Relaxed structures: ScInTe2

In ScInTe2, every In atom was replaced by Cu or Au. Each began in the structure of ScInTe2, and the atoms and the lattice relaxed within its symmetry.

ScInTe2 (R-3m), relaxed in r2SCAN (our DFT code):
{"group": "R-3m", "cell": {"a": 4.232, "c": 23.864}, "sites": [["In", "3b", 0, 0, 0.5], ["Sc", "3a", 0, 0, 0], ["Te", "6c", 0, 0, 0.2635]]}

ScInTe2 (R-3m), relaxed in SG4 (VASP):
{"group": "R-3m", "cell": {"a": 4.11, "c": 23.45}, "sites": [["In", "3b", 0, 0, 0.5], ["Sc", "3a", 0, 0, 0], ["Te", "6c", 0, 0, 0.2611]]}

ScInTe2 (R-3m), relaxed in r2SCAN+rVV10 (our DFT code):
{"group": "R-3m", "cell": {"a": 4.198, "c": 23.638}, "sites": [["In", "3b", 0, 0, 0.5], ["Sc", "3a", 0, 0, 0], ["Te", "6c", 0, 0, 0.2626]]}

ScInTe2 (R-3m), relaxed in HSE06 (our DFT code):
{"group": "R-3m", "cell": {"a": 4.224, "c": 24.081}, "sites": [["In", "3b", 0, 0, 0.5], ["Sc", "3a", 0, 0, 0], ["Te", "6c", 0, 0, 0.2646]]}

ScInTe2 (R-3m), relaxed in HISS (our DFT code):
{"group": "R-3m", "cell": {"a": 4.235, "c": 24.056}, "sites": [["In", "3b", 0, 0, 0.5], ["Sc", "3a", 0, 0, 0], ["Te", "6c", 0, 0, 0.265]]}

ScInTe2 (R-3m), relaxed in vdW-DF (SIESTA):
{"group": "R-3m", "cell": {"a": 4.348, "c": 24.949}, "sites": [["In", "3b", 0, 0, 0.5], ["Sc", "3a", 0, 0, 0], ["Te", "6c", 0, 0, 0.2665]]}

ScCuTe2 (R-3m), unstable to distortion according to a learned potential, relaxed in r2SCAN (our DFT code):
{"group": "R-3m", "cell": {"a": 4.107, "c": 19.976}, "sites": [["Cu", "3b", 0, 0, 0.5], ["Sc", "3a", 0, 0, 0], ["Te", "6c", 0, 0, 0.2461]]}

ScCuTe2 (R-3m), unstable to distortion according to a learned potential, relaxed in SG4 (VASP):
{"group": "R-3m", "cell": {"a": 4.012, "c": 19.76}, "sites": [["Cu", "3b", 0, 0, 0.5], ["Sc", "3a", 0, 0, 0], ["Te", "6c", 0, 0, 0.2439]]}

ScCuTe2 (R-3m), unstable to distortion according to a learned potential, relaxed in r2SCAN+rVV10 (our DFT code):
{"group": "R-3m", "cell": {"a": 4.082, "c": 19.887}, "sites": [["Cu", "3b", 0, 0, 0.5], ["Sc", "3a", 0, 0, 0], ["Te", "6c", 0, 0, 0.2457]]}

ScCuTe2 (R-3m), unstable to distortion according to a learned potential, relaxed in HSE06 (our DFT code):
{"group": "R-3m", "cell": {"a": 4.113, "c": 20.058}, "sites": [["Cu", "3b", 0, 0, 0.5], ["Sc", "3a", 0, 0, 0], ["Te", "6c", 0, 0, 0.2475]]}

ScCuTe2 (R-3m), unstable to distortion according to a learned potential, relaxed in HISS (our DFT code):
{"group": "R-3m", "cell": {"a": 4.119, "c": 20.135}, "sites": [["Cu", "3b", 0, 0, 0.5], ["Sc", "3a", 0, 0, 0], ["Te", "6c", 0, 0, 0.2484]]}

ScCuTe2 (R-3m), unstable to distortion according to a learned potential, relaxed in vdW-DF (SIESTA):
{"group": "R-3m", "cell": {"a": 4.229, "c": 20.531}, "sites": [["Cu", "3b", 0, 0, 0.5], ["Sc", "3a", 0, 0, 0], ["Te", "6c", 0, 0, 0.2483]]}

ScAuTe2 (R-3m), unstable to distortion according to a learned potential, relaxed in r2SCAN (our DFT code):
{"group": "R-3m", "cell": {"a": 4.22, "c": 20.553}, "sites": [["Au", "3b", 0, 0, 0.5], ["Sc", "3a", 0, 0, 0], ["Te", "6c", 0, 0, 0.251]]}

ScAuTe2 (R-3m), unstable to distortion according to a learned potential, relaxed in PBEsol (our DFT code):
{"group": "R-3m", "cell": {"a": 4.152, "c": 20.308}, "sites": [["Au", "3b", 0, 0, 0.5], ["Sc", "3a", 0, 0, 0], ["Te", "6c", 0, 0, 0.2495]]}

ScAuTe2 (R-3m), unstable to distortion according to a learned potential, relaxed in SG4 (VASP):
{"group": "R-3m", "cell": {"a": 4.134, "c": 20.314}, "sites": [["Au", "3b", 0, 0, 0.5], ["Sc", "3a", 0, 0, 0], ["Te", "6c", 0, 0, 0.2489]]}

ScAuTe2 (R-3m), unstable to distortion according to a learned potential, relaxed in r2SCAN+rVV10 (our DFT code):
{"group": "R-3m", "cell": {"a": 4.196, "c": 20.444}, "sites": [["Au", "3b", 0, 0, 0.5], ["Sc", "3a", 0, 0, 0], ["Te", "6c", 0, 0, 0.2505]]}

ScAuTe2 (R-3m), unstable to distortion according to a learned potential, relaxed in HSE06 (our DFT code):
{"group": "R-3m", "cell": {"a": 4.216, "c": 20.549}, "sites": [["Au", "3b", 0, 0, 0.5], ["Sc", "3a", 0, 0, 0], ["Te", "6c", 0, 0, 0.2516]]}

ScAuTe2 (R-3m), unstable to distortion according to a learned potential, relaxed in HISS (our DFT code):
{"group": "R-3m", "cell": {"a": 4.216, "c": 20.604}, "sites": [["Au", "3b", 0, 0, 0.5], ["Sc", "3a", 0, 0, 0], ["Te", "6c", 0, 0, 0.2522]]}

ScAuTe2 (R-3m), unstable to distortion according to a learned potential, relaxed in vdW-DF (SIESTA):
{"group": "R-3m", "cell": {"a": 4.341, "c": 21.238}, "sites": [["Au", "3b", 0, 0, 0.5], ["Sc", "3a", 0, 0, 0], ["Te", "6c", 0, 0, 0.2538]]}

ScAuTe2 (R-3m), held on the lattice of ScInTe2, relaxed in r2SCAN (our DFT code):
{"group": "R-3m", "cell": {"a": 4.232, "c": 23.865}, "sites": [["Au", "3b", 0, 0, 0.5], ["Sc", "3a", 0, 0, 0], ["Te", "6c", 0, 0, 0.2567]]}

ScAuTe2 (R-3m), held on the lattice of ScInTe2, relaxed in PBEsol (our DFT code):
{"group": "R-3m", "cell": {"a": 4.14, "c": 23.437}, "sites": [["Au", "3b", 0, 0, 0.5], ["Sc", "3a", 0, 0, 0], ["Te", "6c", 0, 0, 0.2529]]}

ScAuTe2 (R-3m), held on the lattice of ScInTe2, relaxed in SG4 (VASP):
{"group": "R-3m", "cell": {"a": 4.11, "c": 23.45}, "sites": [["Au", "3b", 0, 0, 0.5], ["Sc", "3a", 0, 0, 0], ["Te", "6c", 0, 0, 0.2521]]}

ScAuTe2 (R-3m), held on the lattice of ScInTe2, relaxed in r2SCAN+rVV10 (our DFT code):
{"group": "R-3m", "cell": {"a": 4.198, "c": 23.638}, "sites": [["Au", "3b", 0, 0, 0.5], ["Sc", "3a", 0, 0, 0], ["Te", "6c", 0, 0, 0.2554]]}

ScAuTe2 (R-3m), held on the lattice of ScInTe2, relaxed in HSE06 (our DFT code):
{"group": "R-3m", "cell": {"a": 4.224, "c": 24.082}, "sites": [["Au", "3b", 0, 0, 0.5], ["Sc", "3a", 0, 0, 0], ["Te", "6c", 0, 0, 0.2585]]}

ScAuTe2 (R-3m), held on the lattice of ScInTe2, relaxed in HISS (our DFT code):
{"group": "R-3m", "cell": {"a": 4.235, "c": 24.057}, "sites": [["Au", "3b", 0, 0, 0.5], ["Sc", "3a", 0, 0, 0], ["Te", "6c", 0, 0, 0.2591]]}

ScAuTe2 (R-3m), held on the lattice of ScInTe2, relaxed in vdW-DF (SIESTA):
{"group": "R-3m", "cell": {"a": 4.348, "c": 24.949}, "sites": [["Au", "3b", 0, 0, 0.5], ["Sc", "3a", 0, 0, 0], ["Te", "6c", 0, 0, 0.2616]]}
